Relaxed structures from a DFT study of Ti(HCl)(NH)Cl adsorbed on N/Ti-terminated TiN(100)

They can include metastable forms and reference structures, such as a clean host or a free molecule. Learned potentials proposed many of the starting structures, and made any amorphous part.

A slab (Cl2H2N49Ti49, net moment 0.9 μB), relaxed in rev-vdW-DF2 with the first 48 atoms held:
102
Lattice="10.7848 0 0 -4.148 9.9552 0 0 0 25" pbc="T T F"
N 0.01 0 6
Ti 2.084 0.415 6
N 4.158 0.83 6
Ti 6.232 1.244 6
N 8.306 1.659 6
Ti -0.405 2.074 6
N 1.669 2.489 6
Ti 3.743 2.904 6
N 5.817 3.318 6
Ti 7.891 3.733 6
N -0.82 4.148 6
Ti 1.254 4.563 6
N 3.328 4.978 6
Ti 5.402 5.392 6
N 7.476 5.807 6
Ti -1.234 6.222 6
N 0.84 6.637 6
Ti 2.914 7.052 6
N 4.988 7.466 6
Ti 7.062 7.881 6
N -1.649 8.296 6
Ti 0.425 8.711 6
N 2.499 9.126 6
Ti 4.573 9.54 6
Ti 0.01 0 8.115
N 2.084 0.415 8.115
Ti 4.158 0.83 8.115
N 6.232 1.244 8.115
Ti 8.306 1.659 8.115
N -0.405 2.074 8.115
Ti 1.669 2.489 8.115
N 3.743 2.904 8.115
Ti 5.817 3.318 8.115
N 7.891 3.733 8.115
Ti -0.82 4.148 8.115
N 1.254 4.563 8.115
Ti 3.328 4.978 8.115
N 5.402 5.392 8.115
Ti 7.476 5.807 8.115
N -1.234 6.222 8.115
Ti 0.84 6.637 8.115
N 2.914 7.052 8.115
Ti 4.988 7.466 8.115
N 7.062 7.881 8.115
Ti -1.649 8.296 8.115
N 0.425 8.711 8.115
Ti 2.499 9.126 8.115
N 4.573 9.54 8.115
Ti 6.216 1.239 10.223
N 8.306 1.656 10.241
Ti -0.39 2.049 10.215
Ti 3.742 2.886 10.225
N 5.817 3.317 10.237
Ti 7.892 3.724 10.209
N -0.821 4.144 10.238
Ti 1.257 4.561 10.217
N 3.329 4.977 10.238
Ti 5.399 5.389 10.211
N 7.475 5.807 10.237
Ti -1.232 6.231 10.213
N 0.841 6.641 10.239
Ti 2.908 7.053 10.21
N 4.987 7.466 10.241
Ti 7.069 7.908 10.218
N -1.651 8.298 10.246
Ti 0.404 8.726 10.232
N 2.504 9.126 10.243
Ti 4.609 9.55 10.23
N 0.011 0.002 10.264
Ti 2.071 0.406 10.34
N 4.151 0.826 10.253
N 1.669 2.486 10.254
Ti 8.295 1.671 12.228
Ti 5.82 3.331 12.229
Ti -0.836 4.154 12.224
Ti 3.342 4.987 12.229
Ti 7.461 5.785 12.222
Ti 0.856 6.631 12.232
Ti 4.991 7.452 12.232
Ti 2.512 9.111 12.23
Ti 4.241 0.855 12.316
N -0.418 2.102 12.337
Ti 1.653 2.575 12.267
N 7.051 7.84 12.333
Ti -1.637 8.202 12.274
N 2.087 0.411 12.43
N 6.254 1.25 12.364
N 3.749 2.923 12.362
N 7.892 3.732 12.378
N 1.254 4.57 12.387
N 5.403 5.391 12.381
N -1.236 6.207 12.384
N 2.915 7.05 12.378
N 0.438 8.696 12.38
N 4.554 9.533 12.392
Ti 6.578 9.945 12.445
Ti 2.016 0.2 14.353
N 0.209 0.059 14.507
Cl 4.235 1.016 15.017
H 10.177 0.102 15.121
H -0.293 9.133 15.939
Cl -1.31 8.275 16.097

A slab (Cl2H2N49Ti49, net moment 0.9 μB), relaxed in rev-vdW-DF2 with the first 48 atoms held:
102
Lattice="10.7848 0 0 -4.148 9.9552 0 0 0 25" pbc="T T F"
N 0.01 0 6
Ti 2.084 0.415 6
N 4.158 0.83 6
Ti 6.232 1.244 6
N 8.306 1.659 6
Ti -0.405 2.074 6
N 1.669 2.489 6
Ti 3.743 2.904 6
N 5.817 3.318 6
Ti 7.891 3.733 6
N -0.82 4.148 6
Ti 1.254 4.563 6
N 3.328 4.978 6
Ti 5.402 5.392 6
N 7.476 5.807 6
Ti -1.234 6.222 6
N 0.84 6.637 6
Ti 2.914 7.052 6
N 4.988 7.466 6
Ti 7.062 7.881 6
N -1.649 8.296 6
Ti 0.425 8.711 6
N 2.499 9.126 6
Ti 4.573 9.54 6
Ti 0.01 0 8.115
N 2.084 0.415 8.115
Ti 4.158 0.83 8.115
N 6.232 1.244 8.115
Ti 8.306 1.659 8.115
N -0.405 2.074 8.115
Ti 1.669 2.489 8.115
N 3.743 2.904 8.115
Ti 5.817 3.318 8.115
N 7.891 3.733 8.115
Ti -0.82 4.148 8.115
N 1.254 4.563 8.115
Ti 3.328 4.978 8.115
N 5.402 5.392 8.115
Ti 7.476 5.807 8.115
N -1.234 6.222 8.115
Ti 0.84 6.637 8.115
N 2.914 7.052 8.115
Ti 4.988 7.466 8.115
N 7.062 7.881 8.115
Ti -1.649 8.296 8.115
N 0.425 8.711 8.115
Ti 2.499 9.126 8.115
N 4.573 9.54 8.115
N 0.01 0.001 10.237
Ti 2.093 0.418 10.209
N 4.161 0.83 10.241
Ti 6.237 1.208 10.23
N 8.306 1.66 10.241
Ti -0.403 2.078 10.211
N 1.67 2.489 10.237
Ti 3.742 2.921 10.223
N 5.819 3.313 10.243
Ti 7.888 3.738 10.21
N -0.819 4.148 10.238
Ti 1.27 4.571 10.225
Ti 5.381 5.405 10.232
N 7.473 5.804 10.239
Ti -1.232 6.22 10.217
N 4.985 7.467 10.246
Ti 7.054 7.875 10.213
N -1.646 8.299 10.238
Ti 0.454 8.706 10.215
Ti 4.551 9.524 10.218
N 3.329 4.985 10.253
N 0.842 6.638 10.254
Ti 2.917 7.066 10.34
N 2.498 9.123 10.264
Ti 0.024 0.023 12.222
Ti 4.143 0.835 12.228
Ti 8.321 1.661 12.232
Ti 1.658 2.481 12.229
Ti 5.835 3.312 12.23
Ti -0.823 4.131 12.229
Ti 7.488 5.795 12.232
Ti -1.661 8.309 12.224
Ti 3.336 4.891 12.316
Ti 0.753 6.618 12.267
Ti 5.079 7.491 12.274
N 0.394 8.713 12.337
N 4.607 9.566 12.333
N 2.085 0.414 12.378
N 6.232 1.264 12.392
N -0.404 2.074 12.381
N 3.747 2.881 12.364
N 7.894 3.732 12.378
N 1.239 4.55 12.362
N 5.421 5.385 12.381
N -1.241 6.219 12.387
N 2.918 7.049 12.431
N 7.075 7.888 12.384
Ti 2.482 9.193 12.445
Ti 3.087 7.197 14.354
N 2.521 8.918 14.507
Cl 3.184 4.833 15.016
H 2.164 9.655 15.12
H 4.737 5.881 15.915
Cl 5.15 7.148 16.076

A slab (Cl2H2N49Ti49, net moment 0.9 μB), relaxed in rev-vdW-DF2 with the first 48 atoms held:
102
Lattice="10.7848 0 0 -4.148 9.9552 0 0 0 25" pbc="T T F"
N 0.01 0 6
Ti 2.084 0.415 6
N 4.158 0.83 6
Ti 6.232 1.244 6
N 8.306 1.659 6
Ti -0.405 2.074 6
N 1.669 2.489 6
Ti 3.743 2.904 6
N 5.817 3.318 6
Ti 7.891 3.733 6
N -0.82 4.148 6
Ti 1.254 4.563 6
N 3.328 4.978 6
Ti 5.402 5.392 6
N 7.476 5.807 6
Ti -1.234 6.222 6
N 0.84 6.637 6
Ti 2.914 7.052 6
N 4.988 7.466 6
Ti 7.062 7.881 6
N -1.649 8.296 6
Ti 0.425 8.711 6
N 2.499 9.126 6
Ti 4.573 9.54 6
Ti 0.01 0 8.115
N 2.084 0.415 8.115
Ti 4.158 0.83 8.115
N 6.232 1.244 8.115
Ti 8.306 1.659 8.115
N -0.405 2.074 8.115
Ti 1.669 2.489 8.115
N 3.743 2.904 8.115
Ti 5.817 3.318 8.115
N 7.891 3.733 8.115
Ti -0.82 4.148 8.115
N 1.254 4.563 8.115
Ti 3.328 4.978 8.115
N 5.402 5.392 8.115
Ti 7.476 5.807 8.115
N -1.234 6.222 8.115
Ti 0.84 6.637 8.115
N 2.914 7.052 8.115
Ti 4.988 7.466 8.115
N 7.062 7.881 8.115
Ti -1.649 8.296 8.115
N 0.425 8.711 8.115
Ti 2.499 9.126 8.115
N 4.573 9.54 8.115
N 0.01 0.001 10.237
Ti 2.093 0.418 10.209
N 4.161 0.83 10.241
Ti 6.237 1.208 10.23
N 8.306 1.66 10.241
Ti -0.403 2.078 10.211
N 1.67 2.49 10.237
Ti 3.742 2.921 10.223
N 5.819 3.313 10.243
Ti 7.888 3.738 10.21
N -0.819 4.148 10.238
Ti 1.27 4.571 10.225
Ti 5.381 5.405 10.232
N 7.473 5.804 10.239
Ti -1.232 6.22 10.217
N 4.985 7.467 10.246
Ti 7.054 7.875 10.213
N -1.646 8.299 10.238
Ti 0.454 8.707 10.215
Ti 4.551 9.524 10.218
N 3.329 4.985 10.253
N 0.842 6.638 10.254
Ti 2.917 7.067 10.34
N 2.498 9.123 10.264
Ti 0.024 0.023 12.222
Ti 4.142 0.835 12.228
Ti 8.32 1.661 12.232
Ti 1.658 2.481 12.229
Ti 5.835 3.312 12.23
Ti -0.823 4.131 12.229
Ti 7.488 5.795 12.232
Ti -1.661 8.309 12.224
Ti 3.337 4.891 12.316
Ti 0.753 6.618 12.267
Ti 5.079 7.491 12.274
N 0.393 8.713 12.337
N 4.607 9.566 12.333
N 2.085 0.414 12.378
N 6.232 1.264 12.392
N -0.404 2.074 12.381
N 3.747 2.881 12.364
N 7.894 3.732 12.378
N 1.239 4.55 12.362
N 5.421 5.386 12.38
N -1.241 6.22 12.387
N 2.918 7.05 12.43
N 7.075 7.888 12.384
Ti 2.482 9.194 12.445
Ti 3.086 7.197 14.353
N 2.521 8.919 14.508
Cl 3.188 4.834 15.017
H 2.167 9.658 15.12
H 4.739 5.889 15.923
Cl 5.149 7.156 16.078
